Relaxed structures from a DFT study of Co on Rh's site at the 1/2⟨110⟩ 60° dislocation in Rh (Fm-3m)

They can include metastable forms and reference structures, such as a clean host or a free molecule. Learned potentials proposed many of the starting structures, and made any amorphous part.

The defect in the dipole's cell (CoRh629, net moment 1.8 μB), relaxed in PBEsol with the first 423 atoms held:
630
Lattice="40.6923 0 -0.6684 1.2043 26.2167 0.6924 0 0 8.0214" pbc="T T T"
Rh 19.523 1.009 -0.283
Rh 24.29 0.858 -0.246
Rh 25.884 3.016 -0.175
Rh 21.156 3.115 -0.21
Rh 22.783 5.244 -0.15
Rh 38.204 7.618 -0.202
Rh 30.61 3.037 -0.112
Rh 35.337 3.162 -0.056
Rh 27.461 5.187 -0.125
Rh 32.133 5.243 -0.098
Rh 36.815 5.379 -0.078
Rh 24.398 7.395 -0.107
Rh 29.011 7.377 -0.102
Rh 19.806 7.525 -0.113
Rh 33.62 7.463 -0.122
Rh 25.966 9.565 -0.075
Rh 21.406 9.667 -0.066
Rh 40.088 3.338 0.003
Rh 22.964 11.813 -0.026
Rh 23.121 18.385 0.141
Rh 2.021 7.829 0.24
Rh 22.22 22.829 0.285
Rh 23.88 24.935 0.37
Rh 0.868 5.543 0.703
Rh 2.701 1.299 0.774
Rh 7.524 1.367 0.937
Rh 4.237 3.482 0.891
Rh 17.13 1.117 1.041
Rh 12.33 1.321 1.006
Rh 9.119 3.534 1.036
Rh 40.47 7.722 1.049
Rh 26.672 0.838 1.121
Rh 21.91 0.917 1.071
Rh 23.523 3.05 1.142
Rh 18.78 3.206 1.115
Rh 13.991 3.427 1.091
Rh 5.761 5.64 1.101
Rh 28.246 3.013 1.191
Rh 25.124 5.201 1.198
Rh 29.797 5.202 1.227
Rh 20.435 5.313 1.179
Rh 34.471 5.305 1.249
Rh 15.682 5.508 1.171
Rh 10.679 5.668 1.161
Rh 22.096 7.448 1.227
Rh 26.704 7.371 1.234
Rh 31.317 7.41 1.23
Rh 35.918 7.533 1.186
Rh 17.535 7.624 1.223
Rh 13.092 7.872 1.235
Rh 32.972 3.09 1.255
Rh 37.709 3.246 1.306
Rh 39.172 5.462 1.281
Rh 8.712 7.89 1.279
Rh 23.683 9.601 1.267
Rh 19.139 9.757 1.275
Rh 14.644 9.988 1.295
Rh 10.167 10.113 1.344
Rh 25.233 11.763 1.299
Rh 20.701 11.896 1.32
Rh 16.198 12.118 1.341
Rh 4.257 7.856 1.431
Rh 5.706 10.07 1.444
Rh 7.198 12.293 1.428
Rh 11.697 12.292 1.371
Rh 22.263 14.033 1.359
Rh 17.765 14.255 1.383
Rh 13.247 14.443 1.402
Rh 8.709 14.504 1.432
Rh 19.325 16.389 1.43
Rh 14.805 16.59 1.442
Rh 2.382 25.305 1.436
Rh 2.685 12.212 1.54
Rh 4.172 14.444 1.496
Rh 5.676 16.668 1.478
Rh 10.244 16.691 1.451
Rh 20.916 18.511 1.486
Rh 16.405 18.732 1.489
Rh 7.199 18.879 1.478
Rh 11.812 18.861 1.483
Rh 22.987 20.644 1.546
Rh 18.137 20.854 1.539
Rh 4.077 21.012 1.474
Rh 13.427 21.012 1.526
Rh 8.749 21.069 1.501
Rh 5.6 23.218 1.488
Rh 7.151 25.407 1.544
Rh 1.209 9.975 1.613
Rh 19.818 22.943 1.608
Rh 15.054 23.141 1.586
Rh 10.326 23.24 1.551
Rh 11.919 25.398 1.622
Rh 21.478 25.03 1.687
Rh 16.687 25.248 1.658
Rh 0.304 1.219 2.051
Rh 1.797 3.434 2.077
Rh 5.11 1.342 2.204
Rh 9.931 1.367 2.315
Rh 6.673 3.512 2.323
Rh 3.327 5.594 2.303
Rh 24.29 0.858 2.428
Rh 19.523 1.009 2.391
Rh 14.732 1.227 2.363
Rh 16.392 3.313 2.441
Rh 11.568 3.517 2.406
Rh 25.884 3.016 2.499
Rh 21.156 3.115 2.464
Rh 22.783 5.244 2.524
Rh 27.461 5.187 2.549
Rh 18.073 5.403 2.511
Rh 13.223 5.612 2.504
Rh 8.193 5.663 2.482
Rh 38.204 7.618 2.472
Rh 30.61 3.037 2.562
Rh 35.337 3.162 2.617
Rh 32.133 5.243 2.576
Rh 36.815 5.379 2.596
Rh 24.398 7.395 2.567
Rh 29.011 7.377 2.572
Rh 19.806 7.525 2.561
Rh 33.62 7.463 2.552
Rh 15.296 7.746 2.563
Rh 10.905 7.923 2.589
Rh 25.966 9.565 2.599
Rh 21.406 9.667 2.608
Rh 16.886 9.868 2.619
Rh 22.964 11.813 2.648
Rh 40.088 3.338 2.677
Rh 6.492 7.859 2.666
Rh 7.936 10.096 2.723
Rh 12.404 10.082 2.652
Rh 18.446 12.002 2.666
Rh 13.949 12.223 2.691
Rh 9.446 12.31 2.731
Rh 20.013 14.139 2.709
Rh 15.511 14.36 2.73
Rh 4.946 12.263 2.812
Rh 6.442 14.485 2.795
Rh 10.978 14.492 2.751
Rh 21.568 16.268 2.755
Rh 17.072 16.499 2.775
Rh 7.96 16.694 2.798
Rh 12.528 16.655 2.783
Rh 23.121 18.385 2.815
Rh 18.676 18.633 2.826
Rh 4.893 18.845 2.82
Rh 14.114 18.809 2.823
Rh 9.506 18.885 2.816
Rh 6.413 21.054 2.822
Rh 3.238 23.165 2.794
Rh 4.764 25.371 2.82
Rh 2.021 7.829 2.913
Rh 3.464 10.04 2.855
Rh 20.527 20.749 2.879
Rh 15.775 20.943 2.871
Rh 11.086 21.055 2.852
Rh 17.43 23.051 2.935
Rh 7.963 23.243 2.859
Rh 12.687 23.206 2.908
Rh 9.538 25.418 2.928
Rh 22.22 22.829 2.959
Rh 23.88 24.935 3.044
Rh 19.08 25.14 3.009
Rh 14.3 25.339 2.979
Rh 2.701 1.299 3.447
Rh 0.868 5.543 3.376
Rh 7.524 1.367 3.611
Rh 4.237 3.482 3.565
Rh 21.91 0.917 3.744
Rh 17.13 1.117 3.714
Rh 12.33 1.321 3.679
Rh 9.119 3.534 3.71
Rh 40.47 7.722 3.722
Rh 26.672 0.838 3.795
Rh 23.523 3.05 3.816
Rh 18.78 3.206 3.788
Rh 13.991 3.427 3.765
Rh 15.682 5.508 3.845
Rh 5.761 5.64 3.775
Rh 10.679 5.668 3.835
Rh 28.247 3.013 3.864
Rh 32.972 3.09 3.929
Rh 25.124 5.201 3.871
Rh 29.797 5.202 3.901
Rh 20.435 5.313 3.852
Rh 34.471 5.305 3.923
Rh 22.096 7.448 3.901
Rh 26.704 7.371 3.908
Rh 31.317 7.41 3.904
Rh 35.918 7.533 3.86
Rh 17.535 7.624 3.897
Rh 13.092 7.872 3.909
Rh 23.683 9.601 3.941
Rh 19.139 9.757 3.949
Rh 37.709 3.246 3.98
Rh 39.172 5.462 3.955
Rh 8.712 7.89 3.953
Rh 14.644 9.988 3.969
Rh 10.167 10.113 4.018
Rh 25.233 11.763 3.972
Rh 20.7 11.896 3.994
Rh 16.198 12.118 4.015
Rh 11.697 12.292 4.044
Rh 22.263 14.033 4.033
Rh 4.257 7.856 4.105
Rh 5.706 10.07 4.117
Rh 7.198 12.293 4.102
Rh 17.765 14.255 4.057
Rh 13.247 14.443 4.076
Rh 8.709 14.504 4.106
Rh 19.325 16.389 4.104
Rh 14.805 16.59 4.116
Rh 10.244 16.691 4.125
Rh 4.077 21.012 4.148
Rh 2.382 25.305 4.11
Rh 2.685 12.212 4.213
Rh 4.172 14.444 4.17
Rh 5.676 16.668 4.152
Rh 20.916 18.511 4.16
Rh 16.405 18.732 4.162
Rh 7.199 18.879 4.152
Rh 11.812 18.861 4.156
Rh 22.987 20.644 4.22
Rh 18.137 20.854 4.213
Rh 13.427 21.012 4.2
Rh 8.749 21.069 4.175
Rh 5.6 23.218 4.161
Rh 10.326 23.24 4.225
Rh 7.151 25.407 4.217
Rh 1.209 9.975 4.286
Rh 19.818 22.943 4.282
Rh 15.054 23.141 4.26
Rh 16.687 25.248 4.332
Rh 11.919 25.398 4.295
Rh 21.478 25.03 4.36
Rh 0.304 1.219 4.725
Rh 1.797 3.434 4.751
Rh 5.11 1.342 4.877
Rh 14.732 1.227 5.036
Rh 9.931 1.367 4.989
Rh 6.672 3.512 4.996
Rh 3.327 5.594 4.977
Rh 24.29 0.858 5.102
Rh 19.523 1.009 5.065
Rh 21.156 3.115 5.138
Rh 16.392 3.313 5.115
Rh 11.568 3.517 5.079
Rh 38.204 7.618 5.146
Rh 25.884 3.016 5.173
Rh 30.61 3.037 5.236
Rh 22.783 5.244 5.198
Rh 27.461 5.187 5.223
Rh 32.133 5.243 5.25
Rh 18.073 5.403 5.184
Rh 13.223 5.612 5.177
Rh 8.193 5.663 5.156
Rh 24.398 7.395 5.241
Rh 29.011 7.377 5.246
Rh 19.806 7.525 5.234
Rh 33.62 7.463 5.226
Rh 15.296 7.746 5.237
Rh 35.337 3.162 5.291
Rh 40.088 3.338 5.35
Rh 36.815 5.379 5.27
Rh 6.492 7.859 5.34
Rh 10.905 7.923 5.263
Rh 25.966 9.565 5.272
Rh 21.406 9.667 5.282
Rh 16.886 9.868 5.293
Rh 12.404 10.082 5.325
Rh 22.964 11.813 5.321
Rh 18.446 12.002 5.34
Rh 7.936 10.096 5.397
Rh 13.949 12.223 5.365
Rh 9.446 12.31 5.404
Rh 20.013 14.139 5.382
Rh 15.511 14.36 5.403
Rh 10.978 14.492 5.425
Rh 21.568 16.268 5.429
Rh 17.072 16.499 5.448
Rh 3.464 10.04 5.529
Rh 4.946 12.263 5.486
Rh 6.442 14.485 5.469
Rh 7.96 16.694 5.472
Rh 12.528 16.655 5.456
Rh 23.121 18.385 5.488
Rh 18.676 18.633 5.5
Rh 4.893 18.845 5.494
Rh 14.114 18.809 5.497
Rh 9.506 18.885 5.49
Rh 15.775 20.943 5.544
Rh 6.413 21.054 5.496
Rh 11.086 21.055 5.526
Rh 3.238 23.165 5.468
Rh 7.963 23.243 5.533
Rh 4.764 25.371 5.494
Rh 2.021 7.829 5.587
Rh 20.527 20.749 5.552
Rh 22.22 22.829 5.633
Rh 17.43 23.051 5.608
Rh 12.687 23.206 5.582
Rh 9.538 25.418 5.602
Rh 23.88 24.935 5.718
Rh 19.08 25.14 5.682
Rh 14.3 25.339 5.653
Rh 0.868 5.543 6.05
Rh 2.701 1.299 6.121
Rh 4.237 3.482 6.239
Rh 7.524 1.367 6.284
Rh 21.91 0.917 6.418
Rh 17.13 1.117 6.388
Rh 12.33 1.321 6.353
Rh 13.991 3.427 6.438
Rh 9.119 3.534 6.383
Rh 5.761 5.64 6.449
Rh 40.47 7.722 6.396
Rh 26.672 0.838 6.469
Rh 23.523 3.05 6.489
Rh 28.247 3.013 6.538
Rh 18.78 3.206 6.462
Rh 25.124 5.201 6.545
Rh 20.435 5.313 6.526
Rh 15.682 5.508 6.518
Rh 10.679 5.668 6.509
Rh 35.918 7.533 6.533
Rh 32.972 3.09 6.603
Rh 29.797 5.202 6.575
Rh 34.471 5.305 6.596
Rh 39.172 5.462 6.629
Rh 22.096 7.448 6.574
Rh 26.704 7.371 6.581
Rh 31.317 7.41 6.577
Rh 17.535 7.624 6.571
Rh 8.712 7.89 6.627
Rh 13.092 7.872 6.583
Rh 23.683 9.601 6.614
Rh 19.139 9.757 6.622
Rh 14.644 9.988 6.643
Rh 25.233 11.763 6.646
Rh 37.709 3.246 6.654
Rh 10.167 10.113 6.691
Rh 20.701 11.896 6.667
Rh 16.198 12.118 6.689
Rh 11.697 12.292 6.718
Rh 22.263 14.033 6.706
Rh 17.765 14.255 6.731
Rh 4.257 7.856 6.778
Rh 5.706 10.071 6.791
Rh 7.198 12.293 6.775
Rh 4.172 14.444 6.843
Rh 13.247 14.443 6.75
Rh 8.709 14.504 6.78
Rh 19.325 16.389 6.778
Rh 14.805 16.59 6.79
Rh 5.676 16.668 6.826
Rh 10.244 16.691 6.799
Rh 20.916 18.511 6.834
Rh 16.405 18.732 6.836
Rh 7.199 18.879 6.826
Rh 11.812 18.861 6.83
Rh 4.077 21.012 6.821
Rh 8.749 21.069 6.848
Rh 5.6 23.218 6.835
Rh 2.382 25.305 6.784
Rh 2.685 12.212 6.887
Rh 22.987 20.644 6.893
Rh 18.137 20.854 6.886
Rh 13.427 21.012 6.874
Rh 15.054 23.141 6.934
Rh 10.326 23.24 6.898
Rh 7.151 25.407 6.891
Rh 1.209 9.975 6.96
Rh 19.818 22.943 6.956
Rh 21.478 25.03 7.035
Rh 16.687 25.248 7.006
Rh 11.919 25.398 6.969
Rh 0.304 1.219 7.398
Rh 1.797 3.434 7.424
Rh 5.11 1.342 7.551
Rh 14.732 1.227 7.71
Rh 9.931 1.367 7.662
Rh 6.672 3.512 7.67
Rh 3.327 5.594 7.651
Rh 16.392 3.313 7.788
Rh 11.568 3.517 7.753
Rh 8.193 5.663 7.829
Rh 18.073 5.403 7.858
Rh 13.223 5.612 7.851
Rh 15.296 7.746 7.911
Rh 10.905 7.924 7.936
Rh 6.492 7.859 8.014
Rh 16.886 9.868 7.967
Rh 12.404 10.082 7.999
Rh 18.446 12.002 8.014
Rh 13.949 12.223 8.038
Rh 7.936 10.096 8.07
Rh 9.446 12.31 8.078
Rh 20.013 14.139 8.057
Rh 15.511 14.36 8.078
Rh 6.442 14.485 8.143
Rh 10.978 14.492 8.1
Rh 21.568 16.268 8.102
Rh 17.072 16.499 8.123
Rh 7.96 16.694 8.146
Rh 12.528 16.655 8.131
Rh 3.238 23.165 8.142
Rh 3.464 10.04 8.202
Rh 4.946 12.263 8.16
Rh 18.676 18.633 8.174
Rh 4.893 18.845 8.168
Rh 14.114 18.809 8.171
Rh 9.506 18.885 8.164
Rh 20.527 20.749 8.227
Rh 15.775 20.943 8.219
Rh 6.413 21.054 8.171
Rh 11.086 21.055 8.2
Rh 7.963 23.243 8.207
Rh 4.764 25.371 8.168
Rh 17.43 23.051 8.283
Rh 12.687 23.206 8.256
Rh 14.3 25.339 8.327
Rh 9.538 25.418 8.276
Rh 19.08 25.14 8.357
Rh 39.639 9.878 -0.3
Rh 29.059 0.848 -0.171
Rh 35.098 9.7 -0.17
Rh 36.579 11.95 -0.232
Rh 33.528 14.048 -0.156
Rh 33.828 0.947 -0.062
Rh 30.535 9.588 -0.101
Rh 27.503 11.754 -0.055
Rh 32.039 11.813 -0.117
Rh 30.517 16.196 -0.056
Rh 38.597 1.121 0.006
Rh 24.515 13.965 0.007
Rh 29.018 13.967 -0.048
Rh 26.048 16.143 0.036
Rh 32.004 18.422 -0.01
Rh 27.506 18.365 0.102
Rh 25.529 20.588 0.216
Rh 30.448 20.614 0.271
Rh 27.09 22.72 0.34
Rh 28.685 24.888 0.436
Rh 31.975 22.767 0.478
Rh 33.509 24.949 0.6
Rh 35.319 20.656 0.677
Rh 36.801 22.902 0.701
Rh 38.293 25.123 0.7
Rh 40.083 20.875 0.783
Rh 41.564 23.091 0.763
Rh 40.324 14.307 0.941
Rh 38.695 18.637 0.906
Rh 38.845 12.044 1.031
Rh 37.264 16.377 1.007
Rh 37.373 9.781 1.11
Rh 35.792 14.122 1.098
Co 34.195 18.394 1.144
Rh 31.446 0.882 1.227
Rh 32.818 9.635 1.208
Rh 34.31 11.874 1.17
Rh 31.27 13.998 1.242
Rh 32.761 16.237 1.207
Rh 36.209 1.03 1.31
Rh 28.252 9.563 1.252
Rh 29.771 11.775 1.257
Rh 26.767 13.947 1.322
Rh 28.281 16.162 1.333
Rh 23.809 16.174 1.4
Rh 29.729 18.398 1.393
Rh 1.111 16.556 1.546
Rh 25.31 18.332 1.464
Rh 2.589 18.792 1.497
Rh 28.017 20.591 1.569
Rh 24.641 22.739 1.644
Rh 32.89 20.614 1.715
Rh 29.537 22.743 1.723
Rh 26.279 24.888 1.734
Rh 31.1 24.911 1.84
Rh 34.405 22.801 1.965
Rh 35.901 25.028 1.996
Rh 37.723 20.787 2.097
Rh 39.19 23.006 2.073
Rh 40.689 25.22 2.069
Rh 40.982 18.722 2.193
Rh 41.111 12.137 2.287
Rh 39.528 16.475 2.27
Rh 36.388 18.537 2.293
Rh 39.639 9.878 2.374
Rh 36.579 11.95 2.442
Rh 38.057 14.213 2.352
Rh 34.999 16.291 2.432
Rh 29.059 0.848 2.503
Rh 35.098 9.7 2.504
Rh 33.528 14.047 2.515
Rh 33.827 0.947 2.611
Rh 30.535 9.588 2.572
Rh 27.503 11.752 2.619
Rh 32.039 11.812 2.557
Rh 29.016 13.964 2.626
Rh 30.511 16.186 2.614
Rh 31.96 18.394 2.641
Rh 38.599 1.123 2.679
Rh 24.515 13.965 2.681
Rh 26.048 16.143 2.71
Rh 3.392 16.621 2.843
Rh 27.505 18.365 2.777
Rh 1.738 20.95 2.8
Rh 1.901 14.385 2.884
Rh 25.528 20.588 2.889
Rh 30.445 20.611 2.942
Rh 27.09 22.721 3.013
Rh 31.967 22.766 3.145
Rh 28.685 24.888 3.11
Rh 35.341 20.706 3.347
Rh 33.508 24.949 3.272
Rh 36.811 22.913 3.376
Rh 41.564 23.092 3.437
Rh 38.3 25.128 3.373
Rh 40.083 20.876 3.455
Rh 40.324 14.306 3.615
Rh 38.683 18.639 3.569
Rh 38.845 12.043 3.705
Rh 37.258 16.382 3.677
Rh 37.373 9.783 3.785
Rh 34.309 11.871 3.843
Rh 35.792 14.119 3.773
Rh 34.19 18.425 3.792
Rh 31.447 0.881 3.901
Rh 28.251 9.562 3.926
Rh 32.818 9.635 3.882
Rh 29.77 11.772 3.931
Rh 31.268 13.993 3.916
Rh 32.75 16.216 3.879
Rh 36.21 1.031 3.984
Rh 26.767 13.946 3.996
Rh 28.28 16.16 4.007
Rh 23.81 16.174 4.074
Rh 25.312 18.332 4.139
Rh 29.726 18.398 4.069
Rh 1.111 16.556 4.22
Rh 2.589 18.792 4.171
Rh 28.01 20.592 4.243
Rh 24.641 22.739 4.318
Rh 32.87 20.657 4.397
Rh 29.533 22.742 4.396
Rh 26.279 24.888 4.408
Rh 31.098 24.909 4.512
Rh 34.409 22.813 4.642
Rh 39.192 23.007 4.747
Rh 35.903 25.031 4.67
Rh 40.69 25.221 4.743
Rh 37.729 20.79 4.772
Rh 39.528 16.474 4.941
Rh 40.975 18.722 4.865
Rh 39.64 9.877 5.048
Rh 41.111 12.137 4.961
Rh 38.059 14.213 5.024
Rh 36.429 18.533 4.995
Rh 36.577 11.955 5.116
Rh 35.002 16.288 5.116
Rh 29.06 0.846 5.177
Rh 30.535 9.588 5.247
Rh 35.098 9.7 5.177
Rh 32.039 11.812 5.231
Rh 33.528 14.046 5.191
Rh 33.828 0.947 5.286
Rh 27.503 11.752 5.293
Rh 29.017 13.965 5.3
Rh 30.512 16.19 5.289
Rh 31.964 18.408 5.314
Rh 38.599 1.123 5.354
Rh 24.516 13.965 5.354
Rh 26.049 16.144 5.384
Rh 3.392 16.621 5.516
Rh 27.512 18.364 5.453
Rh 1.736 20.949 5.474
Rh 1.901 14.384 5.557
Rh 25.528 20.588 5.564
Rh 30.443 20.614 5.617
Rh 27.089 22.721 5.687
Rh 31.966 22.772 5.82
Rh 28.685 24.888 5.784
Rh 33.507 24.952 5.947
Rh 35.347 20.709 6.018
Rh 38.3 25.129 6.047
Rh 40.086 20.876 6.131
Rh 36.812 22.914 6.051
Rh 41.564 23.092 6.111
Rh 40.324 14.306 6.289
Rh 37.262 16.376 6.35
Rh 38.695 18.637 6.25
Rh 38.845 12.044 6.378
Rh 35.791 14.123 6.446
Rh 37.373 9.783 6.457
Rh 34.309 11.872 6.518
Rh 34.195 18.432 6.515
Rh 31.447 0.882 6.576
Rh 28.251 9.562 6.6
Rh 32.818 9.635 6.556
Rh 29.77 11.773 6.604
Rh 31.269 13.997 6.591
Rh 32.753 16.223 6.555
Rh 36.21 1.031 6.658
Rh 26.768 13.947 6.67
Rh 23.81 16.174 6.747
Rh 28.282 16.162 6.682
Rh 29.737 18.401 6.75
Rh 25.31 18.333 6.811
Rh 2.586 18.792 6.843
Rh 1.11 16.556 6.893
Rh 28.015 20.592 6.917
Rh 24.641 22.739 6.992
Rh 32.877 20.662 7.067
Rh 29.536 22.743 7.071
Rh 26.279 24.888 7.082
Rh 31.099 24.91 7.189
Rh 34.412 22.811 7.319
Rh 35.902 25.03 7.344
Rh 37.724 20.787 7.447
Rh 39.191 23.006 7.421
Rh 40.689 25.22 7.417
Rh 40.983 18.722 7.54
Rh 41.111 12.138 7.635
Rh 39.528 16.475 7.617
Rh 38.057 14.212 7.699
Rh 36.436 18.519 7.673
Rh 34.999 16.299 7.804
Rh 1.738 20.95 8.148
Rh 1.901 14.385 8.231
Rh 3.392 16.621 8.19
